Relaxed structures: Cmce Ga(111) on P63/mmc Ta2AlC(0001)

4 cells of Ga(111) on 12 of Ta2AlC(0001), with [10-1] along [11-20]; the film is strained by −2.8% and −3.0% in the plane and +2.4% along its normal. The learned potential PET-MAD placed the film on the substrate, for up to three pairs of terminations. DFT then relaxed up to 6 Å on each side of the interface, with the rest of the substrate held and the rest of the film rigid, and the same atoms of each slab alone.

The interface (Al24C24Ga64Ta48), relaxed in r2SCAN+rVV10:
160
Lattice="-6.1357 0 0 0 -15.941 0 0 0 38.4" pbc="T T F"
Al -3.068 -14.175 7.226
Al 0 -14.175 7.226
Al -4.601 -11.518 7.226
Al -1.534 -11.518 7.226
Al -3.068 -8.861 7.226
Al 0 -8.861 7.226
Al -4.601 -6.205 7.226
Al -1.534 -6.205 7.226
Al -3.068 -3.548 7.226
Al 0 -3.548 7.226
Al -4.601 -0.891 7.226
Al -1.534 -0.891 7.226
Ta -4.603 -15.054 9.451
Ta -1.535 -15.054 9.451
Ta -3.069 -12.398 9.451
Ta -0.002 -12.398 9.451
Ta -4.603 -9.741 9.451
Ta -1.535 -9.741 9.451
Ta -3.069 -7.084 9.451
Ta -0.002 -7.084 9.451
Ta -4.603 -4.427 9.451
Ta -1.535 -4.427 9.451
Ta -3.069 -1.77 9.451
Ta -0.002 -1.77 9.451
C -4.601 -13.284 10.703
C -1.533 -13.284 10.703
C -6.135 -10.627 10.703
C -3.067 -10.627 10.703
C -4.601 -7.971 10.703
C -1.533 -7.971 10.703
C -6.135 -5.314 10.703
C -3.067 -5.314 10.703
C -4.601 -2.657 10.703
C -1.533 -2.657 10.703
C -6.135 0 10.703
C -3.067 0 10.703
Ta -3.068 -14.17 11.971
Ta 0 -14.17 11.971
Ta -4.602 -11.513 11.971
Ta -1.534 -11.513 11.971
Ta -3.068 -8.856 11.971
Ta 0 -8.856 11.971
Ta -4.602 -6.199 11.971
Ta -1.534 -6.199 11.971
Ta -3.068 -3.542 11.971
Ta 0 -3.542 11.971
Ta -4.602 -0.886 11.971
Ta -1.534 -0.886 11.971
Al -4.602 -15.055 14.19
Al -1.534 -15.055 14.19
Al -3.068 -12.399 14.19
Al 0 -12.399 14.19
Al -4.602 -9.742 14.19
Al -1.534 -9.742 14.19
Al -3.068 -7.085 14.19
Al 0 -7.085 14.19
Al -4.602 -4.428 14.19
Al -1.534 -4.428 14.19
Al -3.068 -1.771 14.19
Al 0 -1.771 14.19
Ta -3.069 -14.172 16.414
Ta -0.001 -14.166 16.41
Ta -4.601 -11.512 16.416
Ta -1.531 -11.511 16.42
Ta -3.066 -8.861 16.417
Ta 0.001 -8.86 16.413
Ta -4.602 -6.198 16.408
Ta -1.534 -6.193 16.405
Ta -3.07 -3.536 16.426
Ta -0.002 -3.531 16.424
Ta -4.606 -0.888 16.428
Ta -1.538 -0.891 16.425
C -4.6 -13.281 17.668
C -1.532 -13.286 17.666
C -6.127 -10.636 17.681
C -3.073 -10.63 17.684
C -4.6 -7.977 17.665
C -1.534 -7.976 17.664
C -3.064 -5.31 17.673
C -0.003 -5.316 17.659
C -4.6 -2.652 17.694
C -1.544 -2.654 17.696
C -3.076 -0.013 17.685
C -0.004 -0.004 17.675
Ta -4.608 -15.051 18.916
Ta -1.545 -15.057 18.901
Ta -6.133 -12.419 18.936
Ta -3.058 -12.402 18.912
Ta -1.526 -9.75 18.924
Ta -4.605 -9.746 18.935
Ta -6.132 -7.086 18.899
Ta -3.072 -7.092 18.902
Ta -4.61 -4.431 18.912
Ta -1.526 -4.432 18.928
Ta -3.073 -1.78 18.967
Ta -0.006 -1.769 18.95
Ga -3.047 -14.297 21.082
Ga -0.03 -14.133 21.132
Ga -4.645 -11.571 21.086
Ga -1.486 -11.499 21.096
Ga -2.897 -8.777 21.075
Ga -0.202 -8.725 21.108
Ga -4.659 -6.202 21.053
Ga -1.458 -6.155 21.073
Ga -3.079 -3.889 21.111
Ga -6.065 -3.512 21.145
Ga -1.37 -0.754 21.138
Ga -4.803 -0.682 21.145
Ga -3.145 -1.875 22.516
Ga -4.633 -9.32 22.768
Ga -3.592 -12.745 23.044
Ga -1.881 -7.4 23.226
Ga -0.763 -15.244 23.366
Ga -4.433 -6.448 23.48
Ga -1.376 -11.427 23.574
Ga -5.819 -3.142 23.623
Ga -3.429 -15.021 24.375
Ga -2.109 -2.997 24.54
Ga -5.095 -10.978 24.635
Ga -5.658 -13.446 24.784
Ga -4.198 -1.392 24.829
Ga -1.34 -9.382 24.939
Ga -2.515 -5.395 24.878
Ga -0.033 -7.234 25.099
Ga -3.811 -8.739 25.278
Ga -0.56 -1.012 25.27
Ga -2.074 -13.059 25.416
Ga -5.083 -4.75 25.427
Ga -4.038 -13.788 26.973
Ga -5.572 -9.803 26.973
Ga -0.971 -5.818 26.973
Ga -2.504 -1.833 26.973
Ga -0.472 -13.616 27.4
Ga -2.006 -9.631 27.4
Ga -3.54 -5.646 27.4
Ga -5.074 -1.66 27.4
Ga -0.902 -15.938 28.03
Ga -2.436 -11.952 28.03
Ga -3.97 -7.967 28.03
Ga -5.504 -3.982 28.03
Ga -3.458 -15.715 28.385
Ga -4.992 -11.729 28.385
Ga -0.39 -7.744 28.385
Ga -1.924 -3.759 28.385
Ga -0.795 -12.757 29.912
Ga -2.329 -8.772 29.912
Ga -3.863 -4.786 29.912
Ga -5.396 -0.801 29.912
Ga -3.438 -12.479 30.632
Ga -4.972 -8.494 30.632
Ga -0.37 -4.509 30.632
Ga -1.904 -0.524 30.632
Ga -3.782 -14.872 30.908
Ga -5.316 -10.887 30.908
Ga -0.714 -6.902 30.908
Ga -2.248 -2.916 30.908
Ga -0.173 -14.723 31.218
Ga -1.707 -10.738 31.218
Ga -3.24 -6.752 31.218
Ga -4.774 -2.767 31.218

The strained slab of Cmce Ga(111) alone (Ga64), relaxed in r2SCAN+rVV10:
64
Lattice="-6.1357 0 0 0 -15.941 0 0 0 24" pbc="T T F"
Ga -1.461 -8.053 6.628
Ga -4.528 -0.082 6.631
Ga -0.795 -15.879 7.461
Ga -3.863 -7.908 7.461
Ga -2.769 -14.425 7.657
Ga -2.427 -11.966 7.678
Ga -5.838 -6.455 7.657
Ga -5.496 -3.996 7.68
Ga -5.979 -12.12 7.891
Ga -4.258 -10.267 7.94
Ga -2.911 -4.15 7.892
Ga -1.192 -2.296 7.943
Ga -0.9 -9.801 8.398
Ga -3.969 -1.831 8.399
Ga -5.182 -14.325 8.6
Ga -2.115 -6.355 8.599
Ga -1.185 -15.015 9.983
Ga -4.253 -7.045 9.983
Ga -2.68 -10.971 10.133
Ga -5.748 -3.001 10.135
Ga -5.253 -10.761 10.49
Ga -2.186 -2.79 10.492
Ga -3.639 -14.774 10.618
Ga -0.571 -6.804 10.618
Ga -5.66 -13.144 10.986
Ga -2.593 -5.174 10.985
Ga -1.066 -9.146 11.059
Ga -4.134 -1.174 11.059
Ga -2.06 -12.908 11.545
Ga -3.629 -8.876 11.55
Ga -5.128 -4.938 11.545
Ga -0.561 -0.905 11.55
Ga -4.025 -13.841 13.093
Ga -5.559 -9.856 13.093
Ga -0.957 -5.871 13.093
Ga -2.491 -1.885 13.093
Ga -0.459 -13.669 13.519
Ga -1.993 -9.684 13.519
Ga -3.527 -5.699 13.519
Ga -5.061 -1.713 13.519
Ga -2.422 -12.005 14.149
Ga -3.956 -8.02 14.149
Ga -5.49 -4.035 14.149
Ga -0.889 -0.049 14.149
Ga -3.445 -15.768 14.505
Ga -4.979 -11.782 14.505
Ga -0.377 -7.797 14.505
Ga -1.911 -3.812 14.505
Ga -0.781 -12.81 16.031
Ga -2.315 -8.825 16.031
Ga -3.849 -4.839 16.031
Ga -5.383 -0.854 16.031
Ga -3.425 -12.532 16.752
Ga -4.959 -8.547 16.752
Ga -0.357 -4.562 16.752
Ga -1.891 -0.577 16.752
Ga -3.768 -14.925 17.028
Ga -5.302 -10.94 17.028
Ga -0.701 -6.955 17.028
Ga -2.235 -2.969 17.028
Ga -0.159 -14.776 17.338
Ga -1.693 -10.79 17.338
Ga -3.227 -6.805 17.338
Ga -4.761 -2.82 17.338
